Relaxed structures from a DFT study of SiH2CH3 adsorbed on Si-terminated tetragonal WSi2(112)

They can include metastable forms and reference structures, such as a clean host or a free molecule. Learned potentials proposed many of the starting structures, and made any amorphous part.

A slab (CH5Si61W24), relaxed in rev-vdW-DF2 with the first 48 atoms held:
91
Lattice="12.8777 0 0 -3.2607 9.6582 0 0 0 25" pbc="T T F"
Si 3.079 3.092 6
Si 9.518 3.092 6
Si -0.154 6.311 6
Si 6.285 6.311 6
Si 3.051 9.531 6
Si 9.49 9.531 6
Si 5.51 2.3 6.67
Si 11.949 2.3 6.67
Si 2.276 5.519 6.67
Si 8.715 5.519 6.67
Si -0.957 8.739 6.67
Si 5.482 8.739 6.67
W 1.479 1.485 7.322
W 7.918 1.485 7.322
W 4.685 4.705 7.322
W 11.124 4.705 7.322
W 1.451 7.924 7.322
W 7.89 7.924 7.322
Si 3.887 0.671 7.973
Si 10.326 0.671 7.973
Si 0.654 3.89 7.973
Si 7.093 3.89 7.973
Si 3.86 7.109 7.973
Si 10.299 7.109 7.973
Si 3.085 3.098 8.643
Si 9.524 3.098 8.643
Si -0.148 6.317 8.643
Si 6.29 6.317 8.643
Si 3.057 9.537 8.643
Si 9.496 9.537 8.643
W 5.493 2.283 9.294
W 11.932 2.283 9.294
W 2.26 5.503 9.294
W 8.699 5.503 9.294
W -0.973 8.722 9.294
W 5.465 8.722 9.294
Si 1.462 1.468 9.946
Si 7.901 1.468 9.946
Si 4.668 4.688 9.946
Si 11.107 4.688 9.946
Si 1.435 7.907 9.946
Si 7.874 7.907 9.946
Si 3.893 0.676 10.616
Si 10.332 0.676 10.616
Si 0.66 3.896 10.616
Si 7.099 3.896 10.616
Si 3.866 7.115 10.616
Si 10.304 7.115 10.616
W 3.079 3.092 11.273
W 9.514 3.09 11.271
W -0.155 6.31 11.274
W 6.291 6.306 11.262
W 3.046 9.535 11.266
W 9.49 9.529 11.27
Si 5.501 2.3 11.878
Si 11.94 2.298 11.878
Si 2.274 5.519 11.884
Si 8.707 5.519 11.879
Si -0.959 8.736 11.878
Si 5.484 8.737 11.876
Si 1.464 1.454 12.76
Si 7.901 1.454 12.754
Si 4.662 4.688 12.782
Si 11.107 4.675 12.764
Si 1.443 7.889 12.777
Si 7.874 7.894 12.767
W 3.916 0.705 13.185
W 10.354 0.702 13.184
W 0.676 3.917 13.171
W 7.117 3.92 13.179
W 3.891 7.137 13.156
W 10.331 7.141 13.178
Si 9.521 3.05 13.887
Si 3.065 3.067 13.882
Si -0.134 6.259 13.89
Si 6.286 6.274 13.88
Si 3.057 9.48 13.882
Si 9.496 9.49 13.884
Si -0.729 2.225 14.374
Si 5.691 2.221 14.378
Si 8.908 5.436 14.382
Si -0.774 8.662 14.377
Si 5.613 8.677 14.369
Si 2.469 5.426 14.494
Si 2.481 5.59 16.844
H 2.529 8.08 16.89
H 0.866 7.478 17.089
H 3.896 5.351 17.282
H 1.61 4.53 17.444
C 1.914 7.306 17.374
H 2.001 7.427 18.464

A slab (CH5Si61W24), relaxed in rev-vdW-DF2 with the first 48 atoms held:
91
Lattice="12.8777 0 0 -3.2607 9.6582 0 0 0 25" pbc="T T F"
Si 3.079 3.092 6
Si 9.518 3.092 6
Si -0.154 6.311 6
Si 6.285 6.311 6
Si 3.051 9.531 6
Si 9.49 9.531 6
Si 5.51 2.3 6.67
Si 11.949 2.3 6.67
Si 2.276 5.519 6.67
Si 8.715 5.519 6.67
Si -0.957 8.739 6.67
Si 5.482 8.739 6.67
W 1.479 1.485 7.322
W 7.918 1.485 7.322
W 4.685 4.705 7.322
W 11.124 4.705 7.322
W 1.451 7.924 7.322
W 7.89 7.924 7.322
Si 3.887 0.671 7.973
Si 10.326 0.671 7.973
Si 0.654 3.89 7.973
Si 7.093 3.89 7.973
Si 3.86 7.109 7.973
Si 10.299 7.109 7.973
Si 3.085 3.098 8.643
Si 9.524 3.098 8.643
Si -0.148 6.317 8.643
Si 6.29 6.317 8.643
Si 3.057 9.537 8.643
Si 9.496 9.537 8.643
W 5.493 2.283 9.294
W 11.932 2.283 9.294
W 2.26 5.503 9.294
W 8.699 5.503 9.294
W -0.973 8.722 9.294
W 5.465 8.722 9.294
Si 1.462 1.468 9.946
Si 7.901 1.468 9.946
Si 4.668 4.688 9.946
Si 11.107 4.688 9.946
Si 1.435 7.907 9.946
Si 7.874 7.907 9.946
Si 3.893 0.676 10.616
Si 10.332 0.676 10.616
Si 0.66 3.896 10.616
Si 7.099 3.896 10.616
Si 3.866 7.115 10.616
Si 10.304 7.115 10.616
W 3.073 3.096 11.266
W 9.518 3.09 11.27
W -0.155 6.311 11.272
W 6.281 6.31 11.271
W 3.058 9.526 11.261
W 9.49 9.529 11.274
Si 5.511 2.299 11.877
Si 11.945 2.298 11.877
Si 2.268 5.52 11.879
Si 8.706 5.517 11.878
Si -0.957 8.736 11.883
Si 5.474 8.739 11.88
Si 1.472 1.451 12.772
Si 7.902 1.456 12.767
Si 4.666 4.673 12.757
Si 11.11 4.673 12.761
Si 1.427 7.907 12.787
Si 7.873 7.894 12.764
W 3.917 0.699 13.157
W 10.359 0.702 13.179
W 0.683 3.924 13.185
W 7.121 3.922 13.183
W 3.884 7.139 13.178
W 10.321 7.137 13.171
Si 3.084 3.042 13.883
Si 9.524 3.05 13.885
Si -0.169 6.29 13.882
Si 6.288 6.27 13.886
Si 3.054 9.495 13.877
Si 9.51 9.478 13.89
Si -0.738 2.216 14.376
Si 5.637 2.241 14.37
Si 2.455 5.443 14.38
Si 8.92 5.44 14.373
Si 5.673 8.656 14.383
Si -0.787 8.664 14.495
Si -0.697 8.697 16.849
H 1.645 7.856 17.02
H 1.603 9.637 17.02
H 1.839 0.261 17.328
H -1.395 7.486 17.39
C 1.102 8.734 17.401
H 1.175 8.737 18.499

A slab (CH5Si61W24), relaxed in rev-vdW-DF2 with the first 48 atoms held:
91
Lattice="12.8777 0 0 -3.2607 9.6582 0 0 0 25" pbc="T T F"
Si 3.079 3.092 6
Si 9.518 3.092 6
Si -0.154 6.311 6
Si 6.285 6.311 6
Si 3.051 9.531 6
Si 9.49 9.531 6
Si 5.51 2.3 6.67
Si 11.949 2.3 6.67
Si 2.276 5.519 6.67
Si 8.715 5.519 6.67
Si -0.957 8.739 6.67
Si 5.482 8.739 6.67
W 1.479 1.485 7.322
W 7.918 1.485 7.322
W 4.685 4.705 7.322
W 11.124 4.705 7.322
W 1.451 7.924 7.322
W 7.89 7.924 7.322
Si 3.887 0.671 7.973
Si 10.326 0.671 7.973
Si 0.654 3.89 7.973
Si 7.093 3.89 7.973
Si 3.86 7.109 7.973
Si 10.299 7.109 7.973
Si 3.085 3.098 8.643
Si 9.524 3.098 8.643
Si -0.148 6.317 8.643
Si 6.29 6.317 8.643
Si 3.057 9.537 8.643
Si 9.496 9.537 8.643
W 5.493 2.283 9.294
W 11.932 2.283 9.294
W 2.26 5.503 9.294
W 8.699 5.503 9.294
W -0.973 8.722 9.294
W 5.465 8.722 9.294
Si 1.462 1.468 9.946
Si 7.901 1.468 9.946
Si 4.668 4.688 9.946
Si 11.107 4.688 9.946
Si 1.435 7.907 9.946
Si 7.874 7.907 9.946
Si 3.893 0.676 10.616
Si 10.332 0.676 10.616
Si 0.66 3.896 10.616
Si 7.099 3.896 10.616
Si 3.866 7.115 10.616
Si 10.304 7.115 10.616
W 3.078 3.092 11.265
W 9.514 3.091 11.277
W -0.155 6.302 11.263
W 6.289 6.306 11.266
W 3.046 9.53 11.271
W 9.491 9.534 11.279
Si 5.503 2.292 11.876
Si 11.95 2.3 11.884
Si 8.707 5.521 11.878
Si -0.962 8.74 11.876
Si 5.48 8.739 11.87
Si 2.258 5.506 11.957
Si 4.694 4.701 12.693
Si 7.899 1.446 12.753
Si 1.458 1.458 12.793
Si 11.105 4.673 12.765
Si 1.446 7.884 12.765
Si 7.873 7.893 12.774
W 3.917 0.703 13.186
W 10.341 0.699 13.159
W 0.661 3.907 13.241
W 7.116 3.921 13.184
W 3.904 7.142 13.17
W 10.324 7.143 13.178
Si 3.094 3.064 13.844
Si 9.527 3.039 13.889
Si -0.157 6.277 13.859
Si 6.287 6.267 13.888
Si 3.052 9.464 13.892
Si 9.473 9.516 13.89
Si 5.658 8.675 14.349
Si 5.74 2.184 14.373
Si 8.911 5.439 14.377
Si -0.763 8.654 14.378
Si 12.051 2.238 14.513
Si 2.684 5.404 14.578
Si 1.052 4.277 15.803
H 11.889 2.185 16.011
H 2.6 2.43 16.563
H 0.07 5.114 16.58
C 1.754 2.984 16.996
H 0.98 2.253 17.273
H 2.097 3.489 17.912

A slab (CH5Si61W24), relaxed in rev-vdW-DF2 with the first 48 atoms held:
91
Lattice="12.8777 0 0 -3.2607 9.6582 0 0 0 25" pbc="T T F"
Si 3.079 3.092 6
Si 9.518 3.092 6
Si -0.154 6.311 6
Si 6.285 6.311 6
Si 3.051 9.531 6
Si 9.49 9.531 6
Si 5.51 2.3 6.67
Si 11.949 2.3 6.67
Si 2.276 5.519 6.67
Si 8.715 5.519 6.67
Si -0.957 8.739 6.67
Si 5.482 8.739 6.67
W 1.479 1.485 7.322
W 7.918 1.485 7.322
W 4.685 4.705 7.322
W 11.124 4.705 7.322
W 1.451 7.924 7.322
W 7.89 7.924 7.322
Si 3.887 0.671 7.973
Si 10.326 0.671 7.973
Si 0.654 3.89 7.973
Si 7.093 3.89 7.973
Si 3.86 7.109 7.973
Si 10.299 7.109 7.973
Si 3.085 3.098 8.643
Si 9.524 3.098 8.643
Si -0.148 6.317 8.643
Si 6.29 6.317 8.643
Si 3.057 9.537 8.643
Si 9.496 9.537 8.643
W 5.493 2.283 9.294
W 11.932 2.283 9.294
W 2.26 5.503 9.294
W 8.699 5.503 9.294
W -0.973 8.722 9.294
W 5.465 8.722 9.294
Si 1.462 1.468 9.946
Si 7.901 1.468 9.946
Si 4.668 4.688 9.946
Si 11.107 4.688 9.946
Si 1.435 7.907 9.946
Si 7.874 7.907 9.946
Si 3.893 0.676 10.616
Si 10.332 0.676 10.616
Si 0.66 3.896 10.616
Si 7.099 3.896 10.616
Si 3.866 7.115 10.616
Si 10.304 7.115 10.616
W 3.073 3.096 11.266
W 9.518 3.09 11.27
W -0.154 6.311 11.273
W 6.281 6.309 11.271
W 3.058 9.526 11.262
W 9.49 9.529 11.274
Si 5.511 2.299 11.875
Si 11.945 2.298 11.878
Si 2.268 5.519 11.878
Si 8.706 5.517 11.877
Si -0.959 8.736 11.884
Si 5.474 8.739 11.88
Si 1.472 1.451 12.773
Si 7.902 1.455 12.767
Si 4.667 4.673 12.756
Si 11.11 4.673 12.761
Si 1.43 7.908 12.782
Si 7.873 7.894 12.763
W 3.918 0.698 13.158
W 10.359 0.701 13.178
W 0.683 3.924 13.186
W 7.121 3.921 13.183
W 3.884 7.139 13.179
W 10.321 7.137 13.17
Si 3.084 3.041 13.884
Si 9.524 3.049 13.885
Si -0.168 6.288 13.881
Si 6.287 6.269 13.887
Si 3.054 9.493 13.88
Si 9.511 9.476 13.89
Si -0.733 2.211 14.377
Si 5.639 2.24 14.367
Si 2.458 5.441 14.377
Si 8.919 5.439 14.37
Si 5.675 8.655 14.382
Si -0.769 8.657 14.497
Si -0.81 8.689 16.85
H 10.016 7.326 17.23
H 1.891 0.356 17.273
H -1.407 6.302 17.252
H 0.614 8.62 17.313
C -1.817 7.272 17.571
H -1.806 7.308 18.67

A slab (CH5Si61W24), relaxed in rev-vdW-DF2 with the first 48 atoms held:
91
Lattice="12.8777 0 0 -3.2607 9.6582 0 0 0 25" pbc="T T F"
Si 3.079 3.092 6
Si 9.518 3.092 6
Si -0.154 6.311 6
Si 6.285 6.311 6
Si 3.051 9.531 6
Si 9.49 9.531 6
Si 5.51 2.3 6.67
Si 11.949 2.3 6.67
Si 2.276 5.519 6.67
Si 8.715 5.519 6.67
Si -0.957 8.739 6.67
Si 5.482 8.739 6.67
W 1.479 1.485 7.322
W 7.918 1.485 7.322
W 4.685 4.705 7.322
W 11.124 4.705 7.322
W 1.451 7.924 7.322
W 7.89 7.924 7.322
Si 3.887 0.671 7.973
Si 10.326 0.671 7.973
Si 0.654 3.89 7.973
Si 7.093 3.89 7.973
Si 3.86 7.109 7.973
Si 10.299 7.109 7.973
Si 3.085 3.098 8.643
Si 9.524 3.098 8.643
Si -0.148 6.317 8.643
Si 6.29 6.317 8.643
Si 3.057 9.537 8.643
Si 9.496 9.537 8.643
W 5.493 2.283 9.294
W 11.932 2.283 9.294
W 2.26 5.503 9.294
W 8.699 5.503 9.294
W -0.973 8.722 9.294
W 5.465 8.722 9.294
Si 1.462 1.468 9.946
Si 7.901 1.468 9.946
Si 4.668 4.688 9.946
Si 11.107 4.688 9.946
Si 1.435 7.907 9.946
Si 7.874 7.907 9.946
Si 3.893 0.676 10.616
Si 10.332 0.676 10.616
Si 0.66 3.896 10.616
Si 7.099 3.896 10.616
Si 3.866 7.115 10.616
Si 10.304 7.115 10.616
W 3.079 3.09 11.27
W 9.512 3.096 11.266
W -0.158 6.31 11.271
W 6.285 6.311 11.273
W 3.051 9.529 11.274
W 9.497 9.526 11.262
Si 5.506 2.298 11.878
Si 11.95 2.299 11.875
Si 2.267 5.518 11.877
Si 8.707 5.52 11.878
Si -0.965 8.739 11.88
Si 5.48 8.737 11.883
Si 1.463 1.455 12.767
Si 7.911 1.451 12.773
Si 4.671 4.673 12.761
Si 11.106 4.673 12.755
Si 1.435 7.894 12.763
Si 7.868 7.907 12.783
W 3.92 0.702 13.179
W 10.357 0.698 13.158
W 0.682 3.922 13.183
W 7.122 3.924 13.186
W 3.882 7.137 13.171
W 10.323 7.139 13.179
Si 3.085 3.049 13.885
Si 9.523 3.041 13.884
Si -0.151 6.268 13.887
Si 6.271 6.288 13.881
Si 3.072 9.477 13.89
Si 9.493 9.493 13.88
Si 5.705 2.212 14.377
Si 12.08 2.238 14.367
Si 2.483 5.438 14.371
Si 8.899 5.44 14.377
Si -0.762 8.653 14.382
Si 5.671 8.656 14.495
Si 5.651 8.689 16.848
H 8.348 0.354 17.273
H 5.069 6.3 17.259
H 3.612 7.319 17.255
H 7.082 8.633 17.293
C 4.661 7.269 17.583
H 4.685 7.305 18.682
